Relaxed crystal structures

CaYCuAs2 (P63mc), relaxed in r2SCAN:
{"group": "P6_3mc", "cell": {"a": 4.164, "c": 14.595}, "sites": [["Ca", "2b", "1/3", "2/3", 0], ["Y", "2b", "1/3", "2/3", 0.2782], ["Cu", "2a", 0, 0, 0.1464], ["As", "2a", 0, 0, 0.3829], ["As", "2b", "1/3", "2/3", 0.6425]]}

Li2YCuP2 (P3m1), relaxed in r2SCAN:
{"group": "P3m1", "cell": {"a": 4.022, "c": 6.536}, "sites": [["Y", "1a", 0, 0, 0], ["Li", "1a", 0, 0, 0.4968], ["P", "1b", "1/3", "2/3", 0.2662], ["Cu", "1b", "1/3", "2/3", 0.6512], ["P", "1c", "2/3", "1/3", 0.7479], ["Li", "1c", "2/3", "1/3", 0.3601]]}

YCuOTe (P4/nmm), relaxed in r2SCAN:
{"group": "P4/nmm", "origin": 2, "cell": {"a": 3.982, "c": 9.392}, "sites": [["Y", "2c", 0.25, 0.25, 0.1139], ["O", "2a", 0.75, 0.25, 0], ["Cu", "2b", 0.75, 0.25, 0.5], ["Te", "2c", 0.25, 0.25, 0.6858]]}

BaYCuTe3 (Cmcm), relaxed in r2SCAN:
{"group": "Cmcm", "cell": {"a": 4.435, "b": 14.93, "c": 11.433}, "sites": [["Ba", "4c", 0, 0.7496, 0.25], ["Y", "4a", 0, 0, 0], ["Cu", "4c", 0, 0.4675, 0.25], ["Te", "4c", 0, 0.0694, 0.25], ["Te", "8f", 0, 0.364, 0.0624]]}

YCu2InO4 (P-3m1), relaxed in r2SCAN:
{"group": "P-3m1", "cell": {"a": 3.428, "c": 11.42}, "sites": [["Y", "1a", 0, 0, 0], ["In", "1b", 0, 0, 0.5], ["Cu", "2d", "1/3", "2/3", 0.2528], ["O", "2d", "1/3", "2/3", 0.0942], ["O", "2d", "1/3", "2/3", 0.4124]]}

Y2CuPO2 (P63/mmc), relaxed in r2SCAN:
{"group": "P6_3/mmc", "cell": {"a": 3.859, "c": 14.262}, "sites": [["Y", "4f", "1/3", "2/3", 0.1001], ["O", "4f", "1/3", "2/3", 0.5593], ["P", "2b", 0, 0, 0.25], ["Cu", "2d", "1/3", "2/3", 0.75]]}

LaYCuPO2 (P63mc), relaxed in r2SCAN:
{"group": "P6_3mc", "cell": {"a": 3.953, "c": 14.681}, "sites": [["Y", "2b", "1/3", "2/3", 0.107], ["La", "2b", "1/3", "2/3", 0.4043], ["O", "2b", "1/3", "2/3", 0.5736], ["O", "2b", "1/3", "2/3", 0.9547], ["P", "2a", 0, 0, 0.2538], ["Cu", "2b", "1/3", "2/3", 0.744]]}

La4Y2Cu3P3O6 (Cmc21), relaxed in r2SCAN:
{"group": "Cmc2_1", "cell": {"a": 11.941, "b": 6.894, "c": 14.884}, "sites": [["La", "4a", 0, 0.3338, 0.107], ["Y", "8b", 0.3335, 0.3333, 0.1018], ["La", "4a", 0, 0.3307, 0.4013], ["La", "8b", 0.3321, 0.3345, 0.4013], ["O", "4a", 0, 0.6831, 0.0674], ["O", "8b", 0.1749, 0.1585, 0.0677], ["O", "4a", 0, 0.3336, 0.9476], ["O", "8b", 0.3333, 0.3334, 0.9496], ["P", "4a", 0, -0.0009, 0.2518], ["P", "8b", 0.3329, 0.0004, 0.2518], ["Cu", "4a", 0, 0.6687, 0.2462], ["Cu", "8b", 0.3322, 0.6656, 0.245]]}

La4Y2Cu3P3O6 (Cmcm), relaxed in r2SCAN:
{"group": "Cmcm", "cell": {"a": 11.927, "b": 6.892, "c": 14.939}, "sites": [["Y", "8f", 0, 0.3358, 0.0963], ["La", "16h", 0.3343, 0.3327, 0.1028], ["O", "8f", 0, 0.6526, 0.0587], ["O", "16h", 0.1589, 0.1747, 0.0592], ["P", "4c", 0, 0.0029, 0.25], ["P", "8g", 0.3348, -0.0014, 0.25], ["Cu", "4c", 0, 0.6639, 0.25], ["Cu", "8g", 0.3347, 0.6682, 0.25]]}

LiY8Cu3P4O8 (P63mc), relaxed in r2SCAN:
{"group": "P6_3mc", "cell": {"a": 7.755, "c": 14.099}, "sites": [["Li", "2b", "1/3", "2/3", 0.2248], ["Cu", "6c", 0.8331, 0.1669, 0.2518], ["P", "2a", 0, 0, 0.2495], ["P", "6c", 0.5004, 0.4996, 0.2521], ["Y", "2b", "1/3", "2/3", 0.6017], ["Y", "6c", 0.1637, 0.8363, 0.1003], ["Y", "2b", "1/3", "2/3", 0.9018], ["Y", "6c", 0.1688, 0.8312, 0.3988], ["O", "2b", "1/3", "2/3", 0.07], ["O", "6c", 0.833, 0.167, 0.0594], ["O", "2b", "1/3", "2/3", 0.44], ["O", "6c", 0.1678, 0.8322, 0.9413]]}

LiY8Cu3P4O8 (Aem2), relaxed in r2SCAN:
{"group": "Aem2", "cell": {"a": 14.097, "b": 7.754, "c": 13.428}, "sites": [["Li", "4c", 0.0245, 0.25, -0.0005], ["Cu", "4a", 0, 0, 0.2496], ["P", "4c", 0.9974, 0.25, 0.167], ["P", "4a", 0, 0, 0.4161], ["Y", "4c", 0.1467, 0.25, 0.3346], ["Y", "4c", 0.8521, 0.25, 0.3307], ["Y", "8d", 0.1479, -0.006, 0.0839], ["O", "4c", 0.1799, 0.25, 0.0004], ["O", "4c", 0.811, 0.25, -0.0001], ["O", "8d", 0.1896, 0.0004, 0.2497], ["O", "4c", 0.3087, 0.25, 0.3336], ["O", "4c", 0.6918, 0.25, 0.3348], ["O", "8d", 0.3079, 0.0016, 0.0824], ["Y", "4c", 0.3464, 0.25, 0.0001], ["Y", "4c", 0.6502, 0.25, -0.0007], ["Y", "8d", 0.3493, 0.001, 0.2502], ["P", "4c", 0.5005, 0.25, 0.1665], ["P", "4b", 0.5, 0, 0.4167], ["Cu", "4c", 0.501, 0.25, 0.3334], ["Cu", "4b", 0.5, 0, 0.0832]]}

LiY8Cu3P4O8 (P-3m1), relaxed in r2SCAN:
{"group": "P-3m1", "cell": {"a": 7.754, "c": 14.103}, "sites": [["Li", "2d", "1/3", "2/3", 0.231], ["Cu", "6i", 0.8333, 0.1667, 0.2508], ["P", "2c", 0, 0, 0.2479], ["P", "6i", 0.5008, 0.4992, 0.2506], ["Y", "2d", "1/3", "2/3", 0.9007], ["Y", "6i", 0.1649, 0.8351, 0.1009], ["Y", "2d", "1/3", "2/3", 0.6005], ["Y", "6i", 0.1677, 0.8323, 0.3995], ["O", "2d", "1/3", "2/3", 0.0683], ["O", "6i", 0.832, 0.168, 0.0584], ["O", "2d", "1/3", "2/3", 0.4387], ["O", "6i", 0.8333, 0.1667, 0.4401]]}
